Relaxed structures: I4/mmm WSi2(001) on C2/m NbAs2(20-1)

9 cells of WSi2(001) on 4 of NbAs2(20-1), with [210] along [112]; the film is strained by +3.2% and −2.0% in the plane and −0.1% along its normal. The learned potential PET-MAD placed the film on the substrate, for up to three pairs of terminations. DFT then relaxed up to 6 Å on each side of the interface, with the rest of the substrate held and the rest of the film rigid, and the same atoms of each slab alone.

The interface (48 As, 24 Nb, 54 Si and 27 W atoms), relaxed in r2SCAN+rVV10:
153
Lattice="1.7023 6.8586 0 -13.618 0 0 0 0 38.4" pbc="T T F"
As -10.21 6.186 7.192
As -6.806 6.186 7.192
As -3.401 6.186 7.192
As 0.003 6.186 7.192
As -10.209 2.375 7.389
As -6.805 2.375 7.389
As -3.4 2.375 7.389
As 0.004 2.375 7.389
Nb -11.916 4.292 7.988
Nb -8.511 4.292 7.988
Nb -5.107 4.292 7.988
Nb -1.702 4.292 7.988
Nb -10.213 0.276 9.076
Nb -6.808 0.276 9.076
Nb -3.404 0.276 9.076
Nb 0.001 0.276 9.076
As -11.916 2.243 9.649
As -8.511 2.243 9.649
As -5.107 2.243 9.649
As -1.702 2.243 9.649
As -10.211 5.135 9.898
As -6.807 5.135 9.898
As -3.402 5.135 9.898
As 0.002 5.135 9.898
As -11.916 6.85 11.78
As -8.511 6.85 11.78
As -5.107 6.85 11.78
As -1.702 6.85 11.78
As -11.916 2.916 12.002
As -8.511 2.916 12.002
As -5.107 2.916 12.002
As -1.702 2.916 12.002
Nb -10.213 4.875 12.602
Nb -6.809 4.875 12.602
Nb -3.405 4.875 12.602
Nb 0 4.875 12.602
Nb -11.916 0.846 13.702
Nb -8.511 0.846 13.702
Nb -5.107 0.846 13.702
Nb -1.702 0.846 13.702
As -10.213 2.806 14.301
As -6.809 2.806 14.301
As -3.404 2.806 14.301
As 0 2.806 14.301
As -11.913 5.739 14.52
As -8.514 5.739 14.526
As -5.115 5.739 14.524
As -1.706 5.737 14.52
As -5.103 0.539 16.397
As -1.704 0.55 16.386
As -11.913 0.589 16.429
As -8.507 0.574 16.443
As -6.802 3.502 16.647
As -3.415 3.507 16.634
As -10.239 3.49 16.7
As -0.027 3.503 16.65
Nb -5.085 5.45 17.24
Nb -1.729 5.427 17.25
Nb -11.941 5.456 17.236
Nb -8.488 5.472 17.239
Nb -3.387 1.427 18.243
Nb -6.761 1.409 18.288
Nb -0.034 1.507 18.334
Nb -10.206 1.423 18.417
As -8.388 3.408 18.954
As -4.995 3.372 18.968
As -12.005 3.426 19.141
As -10.285 6.366 19.05
As -0.08 6.37 19.063
As -1.826 3.299 19.232
As -6.726 6.355 19.2
As -3.334 6.458 19.223
Si -3.405 1.513 20.939
Si -9.926 0.254 21.044
Si -6.713 0.916 20.951
Si -0.086 2.157 20.958
Si -10.464 2.884 21.034
Si -4.226 4.446 21.017
Si -7.448 3.728 21.119
Si -0.827 5.344 21.09
Si -11.235 6.11 21.196
W -2.1 3.416 22.194
W -6.191 5.711 22.19
W -2.96 6.413 22.19
W -12.486 4.149 22.261
W -1.384 0.36 22.387
W -5.38 2.629 22.375
W -9.329 4.94 22.376
W -11.823 1.149 22.481
W -8.583 1.894 22.468
Si -4.154 4.558 23.55
Si -6.596 0.712 23.567
Si -3.389 1.486 23.55
Si -0.185 2.284 23.592
Si -10.554 3.057 23.636
Si -7.341 3.811 23.633
Si -0.925 5.308 23.579
Si -8.12 6.829 23.621
Si -11.329 6.067 23.656
Si -1.4 0.364 24.916
Si -5.37 2.634 24.91
Si -2.167 3.402 24.896
Si -12.562 4.164 24.915
Si -9.339 4.933 24.933
Si -6.125 5.7 24.907
Si -2.911 6.455 24.892
Si -11.8 1.128 24.954
Si -8.581 1.877 24.953
W -6.601 0.739 26.213
W -3.386 1.501 26.213
W -0.17 2.263 26.213
W -10.573 3.025 26.213
W -7.358 3.788 26.213
W -4.142 4.55 26.213
W -0.927 5.312 26.213
W -11.33 6.074 26.213
W -8.114 6.836 26.213
Si -1.399 0.357 27.496
Si -11.802 1.119 27.496
Si -8.586 1.881 27.496
Si -5.371 2.643 27.496
Si -2.156 3.405 27.496
Si -12.558 4.167 27.496
Si -9.343 4.929 27.496
Si -6.128 5.691 27.496
Si -2.912 6.454 27.496
Si -6.6 0.739 28.798
Si -3.385 1.5 28.798
Si -0.17 2.263 28.798
Si -10.572 3.025 28.798
Si -7.357 3.787 28.798
Si -4.141 4.549 28.798
Si -0.926 5.311 28.798
Si -11.329 6.073 28.798
Si -8.113 6.835 28.798
W -1.401 0.359 30.046
W -11.803 1.121 30.046
W -8.588 1.883 30.046
W -5.373 2.645 30.046
W -2.157 3.407 30.046
W -12.56 4.169 30.046
W -9.345 4.931 30.046
W -6.129 5.693 30.046
W -2.914 6.455 30.046
Si -6.599 0.738 31.315
Si -3.384 1.5 31.315
Si -0.169 2.262 31.315
Si -10.571 3.024 31.315
Si -7.356 3.786 31.315
Si -4.141 4.548 31.315
Si -0.925 5.31 31.315
Si -11.328 6.072 31.315
Si -8.113 6.835 31.315

The strained slab of I4/mmm WSi2(001) alone (54 Si and 27 W atoms), relaxed in r2SCAN+rVV10:
81
Lattice="1.7023 6.8586 0 -13.618 0 0 0 0 24" pbc="T T F"
Si -6.618 0.73 6.901
Si -3.402 1.492 6.901
Si -0.187 2.254 6.902
Si -10.59 3.016 6.901
Si -7.374 3.778 6.902
Si -4.159 4.54 6.901
Si -0.944 5.302 6.901
Si -11.346 6.064 6.901
Si -8.131 6.826 6.901
W -1.416 0.349 8.133
W -11.819 1.111 8.133
W -8.604 1.873 8.133
W -5.388 2.635 8.133
W -2.173 3.397 8.133
W -12.576 4.159 8.133
W -9.36 4.921 8.133
W -6.145 5.684 8.133
W -2.929 6.446 8.133
Si -6.618 0.73 9.404
Si -3.402 1.492 9.404
Si -0.187 2.254 9.404
Si -10.59 3.016 9.404
Si -7.374 3.778 9.404
Si -4.159 4.54 9.404
Si -0.943 5.302 9.404
Si -11.346 6.064 9.404
Si -8.131 6.826 9.404
Si -1.416 0.348 10.706
Si -11.819 1.11 10.706
Si -8.603 1.872 10.706
Si -5.388 2.634 10.706
Si -2.173 3.396 10.706
Si -12.575 4.158 10.706
Si -9.36 4.92 10.706
Si -6.145 5.682 10.706
Si -2.929 6.444 10.706
W -6.617 0.729 12
W -3.402 1.491 12
W -0.187 2.253 12
W -10.589 3.015 12
W -7.374 3.777 12
W -4.159 4.539 12
W -0.943 5.301 12
W -11.346 6.064 12
W -8.13 6.826 12
Si -1.415 0.347 13.284
Si -11.818 1.109 13.284
Si -8.603 1.871 13.284
Si -5.387 2.633 13.284
Si -2.172 3.395 13.284
Si -12.575 4.157 13.284
Si -9.359 4.919 13.284
Si -6.144 5.681 13.284
Si -2.929 6.443 13.284
Si -6.616 0.728 14.585
Si -3.401 1.49 14.585
Si -0.186 2.252 14.585
Si -10.588 3.014 14.585
Si -7.373 3.776 14.585
Si -4.158 4.539 14.585
Si -0.942 5.301 14.585
Si -11.345 6.063 14.585
Si -8.13 6.825 14.585
W -1.417 0.348 15.834
W -11.819 1.111 15.834
W -8.604 1.873 15.834
W -5.389 2.635 15.834
W -2.173 3.397 15.834
W -12.576 4.159 15.834
W -9.361 4.921 15.834
W -6.145 5.683 15.834
W -2.93 6.445 15.834
Si -6.616 0.728 17.102
Si -3.4 1.49 17.102
Si -0.185 2.252 17.102
Si -10.588 3.014 17.102
Si -7.372 3.776 17.102
Si -4.157 4.538 17.102
Si -0.941 5.3 17.102
Si -11.344 6.062 17.102
Si -8.129 6.824 17.102
